Relaxed structures: Fd-3m Ca2Ta2O7(100) on C2/c BiVO4(010)

1 cell of Ca2Ta2O7(100) on 2 of BiVO4(010), with [011] along [100]; the film is strained by −1.7% and −1.8% in the plane and +1.4% along its normal. The learned potential PET-MAD placed the film on the substrate, for up to three pairs of terminations. DFT then relaxed up to 6 Å on each side of the interface, with the rest of the substrate held and the rest of the film rigid, and the same atoms of each slab alone.

The interface (16 Bi, 14 Ca, 113 O, 14 Ta and 16 V atoms), relaxed in r2SCAN+rVV10:
173
Lattice="-5.1087 5.1177 0 -5.112 -5.1177 0 0 0 57.6" pbc="T T F"
O -8.204 1.145 7.049
O -3.094 1.145 7.049
O -4.595 -1.139 7.054
O -4.593 3.979 7.054
Bi -6.381 -2.555 8.024
V -8.945 0.001 7.991
V -3.835 0.001 7.991
Bi -6.38 2.562 8.024
O -5.147 -4.286 8.897
O -7.616 -0.827 8.877
O -2.506 -0.827 8.877
O -5.145 0.831 8.897
O -5.132 -1.796 9.829
O -7.636 1.801 9.836
O -2.525 1.801 9.836
O -5.131 3.321 9.829
V -3.833 -2.56 10.732
Bi -6.386 -0.001 10.734
Bi -1.275 -0.001 10.734
V -3.831 2.557 10.732
O -4.519 -3.791 11.678
O -8.263 -1.323 11.672
O -3.153 -1.323 11.672
O -4.517 1.327 11.678
O -5.676 -1.288 12.78
O -7.1 1.288 12.78
O -1.99 1.288 12.78
O -5.674 3.829 12.78
V -6.389 -2.559 13.701
Bi -8.943 0 13.697
Bi -3.833 0 13.697
V -6.387 2.559 13.701
O -5.112 -3.282 14.618
O -7.666 -1.835 14.618
O -2.555 -1.835 14.618
O -5.11 1.835 14.618
O -5.111 -0.724 15.656
O -7.665 0.723 15.656
O -2.555 0.723 15.656
O -5.109 4.394 15.656
Bi -3.834 -2.559 16.577
V -6.388 0 16.572
V -1.278 0 16.572
Bi -3.832 2.559 16.577
O -5.676 -3.847 17.494
O -7.101 -1.271 17.494
O -1.991 -1.271 17.494
O -5.675 1.271 17.494
O -4.546 -1.271 18.562
O -8.23 1.271 18.562
O -3.12 1.271 18.562
O -4.544 3.847 18.562
Bi -6.389 -2.559 19.479
V -8.943 0 19.484
V -3.833 0 19.484
Bi -6.387 2.559 19.479
O -5.112 -4.394 20.4
O -7.666 -0.724 20.4
O -2.556 -0.723 20.4
O -5.11 0.723 20.4
O -5.111 -1.835 21.438
O -7.665 1.835 21.438
O -2.555 1.835 21.438
O -5.109 3.282 21.438
V -3.834 -2.559 22.354
Bi -6.388 0 22.359
Bi -1.278 0 22.359
V -3.832 2.559 22.354
O -4.547 -3.829 23.276
O -8.231 -1.288 23.276
O -3.12 -1.288 23.276
O -4.545 1.288 23.276
O -5.679 -1.349 24.295
O -2.02 1.256 24.342
O -7.073 1.274 24.376
O -5.661 3.841 24.35
V -6.405 -2.569 25.238
Bi -8.953 0.026 25.231
Bi -3.811 -0.01 25.286
V -6.374 2.569 25.273
O -7.667 -1.773 26.108
O -5.143 -3.271 26.181
O -2.542 -1.873 26.176
O -5.101 1.847 26.22
O -2.607 0.724 27.109
O -5.126 4.333 27.213
O -5.206 -0.659 27.287
O -7.751 0.738 27.413
Bi -3.861 2.706 28.041
V -1.378 -0.02 28.075
V -6.285 0.197 28.238
Bi -3.916 -2.739 28.28
O -5.844 -3.891 28.988
O -2.165 -1.173 29.046
O -5.494 1.509 28.997
O -6.782 -0.878 29.498
O -4.339 3.858 30.009
O -8.288 1.448 30.168
Ta -8.146 -0.282 30.898
Ca -6.332 2.917 30.945
O -7.443 -1.881 32.102
O -6.655 0.695 32.05
O -2.061 -0.969 32.508
O -9.268 -0.114 32.513
O -4.79 2.198 33.057
Ta -8.551 -1.628 33.578
Ca -1.006 0.663 33.561
Ta -6.086 0.974 33.787
Ca -3.538 -1.652 33.854
O -7.296 -0.407 34.535
O -4.899 -3.04 34.906
O -4.738 0.107 34.851
O -2.805 2.137 34.915
O -6.934 2.204 34.936
O -4.811 4.153 34.988
O -2.265 -0.393 35.563
Ca -6.125 -1.708 36.246
Ca -8.67 0.847 36.247
Ta -3.511 0.918 36.259
Ta -6.053 3.488 36.267
O -4.809 2.171 36.993
O -7.362 -0.389 37.577
O -4.232 -0.383 37.581
O -2.25 1.596 37.575
O -7.367 2.745 37.575
O -5.38 4.728 37.578
O -4.809 -2.946 38.16
Ta -3.531 -1.667 38.896
Ca -6.085 0.892 38.897
Ta -0.975 0.891 38.894
Ca -3.529 3.45 38.896
O -2.251 -0.389 39.632
O -6.788 -2.943 40.211
O -4.806 -0.962 40.216
O -9.921 0.184 40.217
O -7.938 2.168 40.212
O -4.805 2.171 40.217
O -7.362 -0.387 40.802
Ta -6.086 -1.667 41.534
Ta -8.642 0.892 41.534
Ca -3.528 0.891 41.535
Ca -6.084 3.449 41.534
O -4.811 -2.947 42.269
O -7.368 -2.373 42.851
O -9.342 -0.383 42.857
O -5.381 -0.39 42.854
O -2.252 -0.389 42.853
O -7.361 1.596 42.851
O -4.807 2.171 43.436
Ca -0.961 0.911 44.147
Ta -3.523 3.444 44.148
Ca -3.529 -1.665 44.193
Ta -6.015 0.809 44.194
O -7.381 -0.389 44.872
O -4.716 0.211 45.381
O -2.73 2.174 45.417
O -4.785 -2.975 45.474
O -6.876 2.07 45.602
O -4.741 4.111 45.656
O -2.158 -0.473 46.053
Ta -6.084 3.27 46.749
Ca -8.669 0.783 46.797
Ta -3.263 0.979 46.835
Ca -6.077 -1.756 46.885
O -4.72 2.141 47.502
O -4.243 -0.466 47.865
O -7.071 -0.089 47.981
O -2.02 1.501 47.987
O -6.778 3.289 48.597
O -4.359 -3.137 48.698
Ta -3.548 -1.606 49.159
Ca -5.721 0.812 49.24
O -4.324 -0.75 50.548

The strained slab of Fd-3m Ca2Ta2O7(100) alone (14 Ca, 49 O and 14 Ta atoms), relaxed in r2SCAN+rVV10:
77
Lattice="-5.1087 5.1177 0 -5.112 -5.1177 0 0 0 33.6" pbc="T T F"
O -4.408 4.001 6.57
O -8.011 1.434 6.669
Ca -6.276 2.883 7.429
Ta -8.28 -0.168 7.476
O -6.457 0.539 8.534
O -7.532 -1.828 8.57
O -2.03 -0.983 8.956
O -9.239 0.073 9.114
O -4.819 2.281 9.575
Ta -8.545 -1.592 10.11
Ca -1.034 0.666 10.098
Ca -3.53 -1.688 10.293
Ta -6.04 0.954 10.263
O -7.27 -0.4 11.058
O -4.691 0.099 11.31
O -4.903 -3.021 11.405
O -2.804 2.147 11.396
O -6.928 2.207 11.41
O -4.809 4.183 11.49
O -2.257 -0.386 12.047
Ca -6.112 -1.701 12.742
Ca -8.664 0.857 12.731
Ta -6.063 3.473 12.743
Ta -3.506 0.915 12.751
O -4.81 2.166 13.478
O -7.363 -0.394 14.062
O -4.233 -0.387 14.066
O -2.251 1.591 14.06
O -7.367 2.74 14.06
O -5.38 4.723 14.062
O -4.809 -2.951 14.645
Ta -3.532 -1.671 15.381
Ca -6.086 0.888 15.382
Ta -0.976 0.886 15.379
Ca -3.53 3.446 15.381
O -2.252 -0.394 16.116
O -6.789 -2.948 16.696
O -4.807 -0.967 16.701
O -9.922 0.179 16.701
O -7.938 2.164 16.697
O -4.806 2.166 16.702
O -7.363 -0.391 17.287
Ta -6.087 -1.672 18.019
Ta -8.642 0.888 18.018
Ca -3.529 0.887 18.02
Ca -6.085 3.444 18.019
O -4.811 -2.952 18.754
O -7.369 -2.377 19.336
O -9.343 -0.387 19.342
O -5.382 -0.394 19.338
O -2.252 -0.394 19.338
O -7.361 1.591 19.336
O -4.808 2.167 19.921
Ca -0.962 0.906 20.632
Ta -3.524 3.44 20.633
Ca -3.529 -1.669 20.678
Ta -6.016 0.804 20.678
O -7.382 -0.394 21.357
O -4.717 0.206 21.866
O -2.73 2.169 21.902
O -4.785 -2.98 21.959
O -6.876 2.066 22.087
O -4.742 4.107 22.141
O -2.158 -0.478 22.538
Ta -6.085 3.265 23.234
Ca -8.67 0.778 23.282
Ta -3.264 0.975 23.32
Ca -6.078 -1.76 23.37
O -4.72 2.137 23.986
O -4.244 -0.47 24.35
O -7.072 -0.093 24.466
O -2.021 1.497 24.472
O -6.779 3.285 25.082
O -4.36 -3.142 25.183
Ta -3.549 -1.61 25.644
Ca -5.721 0.807 25.725
O -4.325 -0.755 27.033

The interface (16 Bi, 14 Ca, 113 O, 14 Ta and 16 V atoms), relaxed in r2SCAN+rVV10:
173
Lattice="-5.1087 5.1177 0 -5.112 -5.1177 0 0 0 57.6" pbc="T T F"
O -4.989 -1.79 7.017
O -7.814 1.825 6.987
O -2.704 1.825 6.987
O -4.987 3.327 7.017
V -3.837 -2.558 7.943
V -3.836 2.559 7.943
Bi -6.379 -0.02 7.974
Bi -1.269 -0.02 7.974
O -4.661 -3.889 8.829
O -8.112 -1.245 8.84
O -3.001 -1.245 8.84
O -4.659 1.229 8.829
O -5.63 -1.258 9.786
O -7.146 1.259 9.785
O -2.035 1.259 9.785
O -5.629 3.86 9.786
V -6.392 -2.56 10.685
Bi -8.941 0.001 10.689
Bi -3.83 0.001 10.689
V -6.391 2.558 10.685
O -5.154 -3.247 11.625
O -7.625 -1.872 11.63
O -2.515 -1.872 11.63
O -5.153 1.871 11.625
O -5.111 -0.724 12.717
O -7.665 0.723 12.717
O -2.555 0.723 12.717
O -5.109 4.394 12.717
Bi -3.834 -2.559 13.638
V -6.388 0 13.633
V -1.278 0 13.633
Bi -3.832 2.559 13.638
O -5.676 -3.847 14.555
O -7.101 -1.271 14.555
O -1.991 -1.271 14.555
O -5.675 1.271 14.555
O -4.546 -1.271 15.623
O -8.23 1.271 15.623
O -3.12 1.271 15.623
O -4.544 3.847 15.623
Bi -6.389 -2.559 16.539
V -8.943 0 16.544
V -3.833 0 16.544
Bi -6.387 2.559 16.539
O -5.112 -4.394 17.46
O -7.666 -0.724 17.46
O -2.556 -0.723 17.46
O -5.11 0.723 17.46
O -5.111 -1.835 18.499
O -7.665 1.835 18.499
O -2.555 1.835 18.499
O -5.109 3.282 18.499
V -3.834 -2.559 19.415
Bi -6.388 0 19.42
Bi -1.278 0 19.42
V -3.832 2.559 19.415
O -4.547 -3.829 20.337
O -8.231 -1.288 20.337
O -3.12 -1.288 20.337
O -4.545 1.288 20.337
O -5.676 -1.288 21.405
O -7.1 1.288 21.405
O -1.99 1.288 21.405
O -5.674 3.829 21.405
V -6.389 -2.559 22.326
Bi -8.943 0 22.322
Bi -3.833 0 22.322
V -6.387 2.559 22.326
O -5.112 -3.282 23.242
O -7.666 -1.835 23.242
O -2.555 -1.835 23.242
O -5.11 1.835 23.242
O -5.083 -0.762 24.297
O -7.606 0.691 24.253
O -2.572 0.744 24.293
O -5.122 4.45 24.348
Bi -3.816 -2.561 25.23
V -6.374 -0.028 25.189
V -1.31 0.048 25.218
Bi -3.882 2.568 25.233
O -7.157 -1.296 26.103
O -2.043 -1.194 26.12
O -5.657 1.223 26.094
O -5.75 -3.749 26.161
O -4.596 -1.428 27.102
O -8.24 1.169 27.211
O -3.157 1.328 27.276
O -4.62 3.88 27.262
Bi -6.438 -2.533 27.921
V -3.825 -0.13 28.057
V -9.079 0.121 28.208
Bi -6.241 2.712 28.208
O -5.244 -4.145 28.896
O -2.583 -0.853 28.931
O -5.053 0.319 29.074
O -8.053 -0.462 29.499
O -5.1 2.982 29.941
Ta -3.829 3.735 31.192
Ca -5.993 0.888 31.27
O -7.135 -1.363 31.975
O -9.761 -0.09 32.052
O -4.303 2.269 32.322
O -2.235 0.238 32.449
O -7.277 1.899 32.54
O -4.947 -0.32 32.975
Ta -3.474 0.886 33.53
Ca -6.238 3.582 33.598
Ta -6.334 -1.4 33.777
Ca -8.846 1.134 33.826
O -2.388 2.316 34.385
O -4.987 -2.224 34.885
O -7.098 -0.206 34.94
O -2.976 -0.255 35.039
O -4.97 1.693 35.002
O -5.009 4.851 35.038
O -7.579 2.303 35.607
Ta -3.715 -1.512 36.325
Ca -1.19 1 36.319
Ta -6.198 1.111 36.283
Ca -3.735 3.581 36.319
O -5 -0.242 37.04
O -4.423 -2.796 37.628
O -2.441 -0.817 37.622
O -7.558 0.332 37.622
O -5.571 2.315 37.625
O -2.441 2.315 37.624
O -4.996 4.876 38.207
Ca -6.276 -1.521 38.944
Ta -8.831 1.038 38.943
Ca -3.72 1.037 38.943
Ta -6.275 3.595 38.941
O -7.551 2.315 39.679
O -4.997 -3.375 40.263
O -8.129 -0.245 40.259
O -4.996 -0.242 40.264
O -1.867 -0.239 40.258
O -5 2.888 40.264
O -2.441 2.318 40.849
Ca -3.719 -1.522 41.582
Ca -6.275 1.036 41.582
Ta -1.165 1.037 41.581
Ta -3.72 3.597 41.581
O -4.998 4.875 42.316
O -5.572 -2.803 42.901
O -7.552 -0.817 42.898
O -2.447 0.332 42.898
O -7.551 2.315 42.9
O -4.421 2.322 42.904
O -4.998 -0.242 43.484
Ta -6.206 -1.604 44.241
Ca -8.828 1.04 44.24
Ta -3.715 1.031 44.195
Ca -6.261 3.615 44.194
O -2.461 2.315 44.919
O -4.908 -2.202 45.428
O -2.921 -0.239 45.464
O -4.973 4.847 45.521
O -7.067 -0.343 45.649
O -4.932 1.698 45.703
O -7.457 2.231 46.1
Ta -6.275 0.857 46.796
Ca -3.748 3.487 46.844
Ta -3.454 -1.434 46.882
Ca -1.156 0.949 46.932
O -4.911 -0.272 47.549
O -4.434 -2.879 47.912
O -7.262 -2.502 48.028
O -2.211 -0.912 48.035
O -6.969 0.876 48.645
O -9.659 -0.432 48.745
Ta -8.848 1.099 49.206
Ca -5.912 -1.601 49.287
O -4.515 -3.163 50.596
